Relaxed structures: Ti5MoMn6

Films of Ti5MoMn6 with (001) faces were cut to different thicknesses. Each has the bulk's composition, and bare surfaces. Indices refer to the conventional cell of the ordered crystal (Immm). On the cubic axes of the simpler crystal in which Ti and Mo aren't told apart, (001) is of the type {110}. The in-plane lattice was held at the bulk's, and all atoms relaxed.

Ti5MoMn6 (Immm), relaxed in r2SCAN:
{"group": "Immm", "cell": {"a": 4.193, "b": 5.918, "c": 12.548}, "sites": [["Mn", "4h", 0, 0.2451, 0.5], ["Mn", "8l", 0, 0.2527, 0.1643], ["Mo", "2d", 0, 0.5, 0], ["Ti", "2a", 0, 0, 0], ["Ti", "4i", 0, 0, 0.3312], ["Ti", "4j", 0, 0.5, 0.3337]]}

The (001) surface of Ti5MoMn6 (Immm), 6.2 Å film, spin-polarized, relaxed in PBEsol:
12
Lattice="5.8762 0 0 0 4.1633 0 0 0 17.1949" pbc="T T F"
Ti 0 0 6.439
Ti 2.938 0 6.499
Mn 1.453 2.082 6.627
Mn 4.423 2.082 6.627
Mn 1.452 0 8.597
Mn 4.424 0 8.597
Mo 0 2.082 8.597
Ti 2.938 2.082 8.597
Mn 1.453 2.082 10.568
Mn 4.423 2.082 10.568
Ti 2.938 0 10.696
Ti 0 0 10.756

The (001) surface of Ti5MoMn6 (Immm), 6.2 Å film, spin-polarized, relaxed in r2SCAN (doubtful):
12
Lattice="5.9191 0 0 0 4.1915 0 0 0 17.1949" pbc="T T F"
Ti 0 0 6.195
Ti 2.96 0 6.309
Mn 1.453 2.096 6.541
Mn 4.466 2.096 6.541
Mn 1.446 0 8.597
Mn 4.473 0 8.597
Mo 0 2.096 8.597
Ti 2.96 2.096 8.597
Mn 1.453 2.096 10.654
Mn 4.466 2.096 10.654
Ti 2.96 0 10.886
Ti 0 0 11

The (001) surface of Ti5MoMn6 (Immm), 12.5 Å film, spin-polarized, relaxed in PBEsol:
24
Lattice="5.8762 0 0 0 4.1633 0 0 0 23.4216" pbc="T T F"
Ti 0 0 6.465
Ti 2.938 0 6.531
Mn 1.457 2.082 6.639
Mn 4.419 2.082 6.639
Mn 1.449 0 8.553
Mn 4.427 0 8.553
Mo 0 2.082 8.623
Ti 2.938 2.082 8.628
Mn 1.455 2.082 10.645
Mn 4.421 2.082 10.645
Ti 0 0 10.702
Ti 2.938 0 10.679
Ti 0 2.082 12.743
Ti 2.938 2.082 12.72
Mn 1.483 0 12.776
Mn 4.393 0 12.776
Ti 0 0 14.793
Mo 2.938 0 14.799
Mn 1.489 2.082 14.868
Mn 4.387 2.082 14.868
Mn 1.481 0 16.783
Mn 4.395 0 16.783
Ti 0 2.082 16.891
Ti 2.938 2.082 16.956

The (001) surface of Ti5MoMn6 (Immm), 12.5 Å film, spin-polarized, relaxed in r2SCAN (doubtful):
24
Lattice="5.9191 0 0 0 4.1915 0 0 0 23.4216" pbc="T T F"
Ti 0 0 6.079
Ti 2.96 0 6.157
Mn 1.478 2.096 6.441
Mn 4.441 2.096 6.441
Mn 1.447 0 8.424
Mn 4.472 0 8.424
Mo 0 2.096 8.537
Ti 2.96 2.096 8.569
Mn 1.463 2.096 10.591
Mn 4.456 2.096 10.591
Ti 0 0 10.704
Ti 2.96 0 10.68
Ti 0 2.096 12.742
Ti 2.96 2.096 12.718
Mn 1.497 0 12.83
Mn 4.422 0 12.83
Ti 0 0 14.853
Mo 2.96 0 14.885
Mn 1.512 2.096 14.997
Mn 4.407 2.096 14.997
Mn 1.482 0 16.98
Mn 4.437 0 16.98
Ti 0 2.096 17.264
Ti 2.96 2.096 17.342

The (001) surface of Ti5MoMn6 (Immm), 18.7 Å film, spin-polarized, relaxed in PBEsol:
36
Lattice="5.8762 0 0 0 4.1633 0 0 0 29.6484" pbc="T T F"
Ti 0 0 6.46
Ti 2.938 0 6.521
Mn 1.459 2.082 6.631
Mn 4.417 2.082 6.631
Mn 1.45 0 8.55
Mn 4.426 0 8.55
Mo 0 2.082 8.614
Ti 2.938 2.082 8.619
Mn 1.455 2.082 10.641
Mn 4.421 2.082 10.641
Ti 0 0 10.695
Ti 2.938 0 10.672
Ti 0 2.082 12.745
Ti 2.938 2.082 12.72
Mn 1.481 0 12.77
Mn 4.395 0 12.77
Ti 0 0 14.824
Mo 2.938 0 14.824
Mn 1.492 2.082 14.824
Mn 4.385 2.082 14.824
Mn 1.481 0 16.878
Mn 4.395 0 16.878
Ti 0 2.082 16.904
Ti 2.938 2.082 16.929
Ti 0 0 18.954
Ti 2.938 0 18.977
Mn 1.455 2.082 19.007
Mn 4.421 2.082 19.007
Mo 0 2.082 21.034
Ti 2.938 2.082 21.029
Mn 1.45 0 21.098
Mn 4.426 0 21.098
Mn 1.459 2.082 23.017
Mn 4.417 2.082 23.017
Ti 2.938 0 23.127
Ti 0 0 23.188

The (001) surface of Ti5MoMn6 (Immm), 18.7 Å film, spin-polarized, relaxed in r2SCAN (doubtful):
36
Lattice="5.9191 0 0 0 4.1915 0 0 0 29.6484" pbc="T T F"
Ti 0 0 6.006
Ti 2.96 0 6.1
Mn 1.472 2.096 6.358
Mn 4.447 2.096 6.358
Mn 1.448 0 8.347
Mn 4.471 0 8.347
Mo 0 2.096 8.454
Ti 2.96 2.096 8.483
Mn 1.463 2.096 10.514
Mn 4.456 2.096 10.514
Ti 0 0 10.624
Ti 2.96 0 10.587
Mn 1.496 0 12.735
Mn 4.423 0 12.735
Ti 0 2.096 12.68
Ti 2.96 2.096 12.652
Ti 0 0 14.824
Mo 2.96 0 14.824
Mn 1.513 2.096 14.824
Mn 4.406 2.096 14.824
Mn 1.496 0 16.913
Mn 4.423 0 16.913
Ti 0 2.096 16.968
Ti 2.96 2.096 16.996
Ti 0 0 19.024
Ti 2.96 0 19.062
Mn 1.463 2.096 19.134
Mn 4.456 2.096 19.134
Mo 0 2.096 21.194
Ti 2.96 2.096 21.165
Mn 1.448 0 21.301
Mn 4.471 0 21.301
Mn 1.472 2.096 23.29
Mn 4.447 2.096 23.29
Ti 2.96 0 23.549
Ti 0 0 23.643
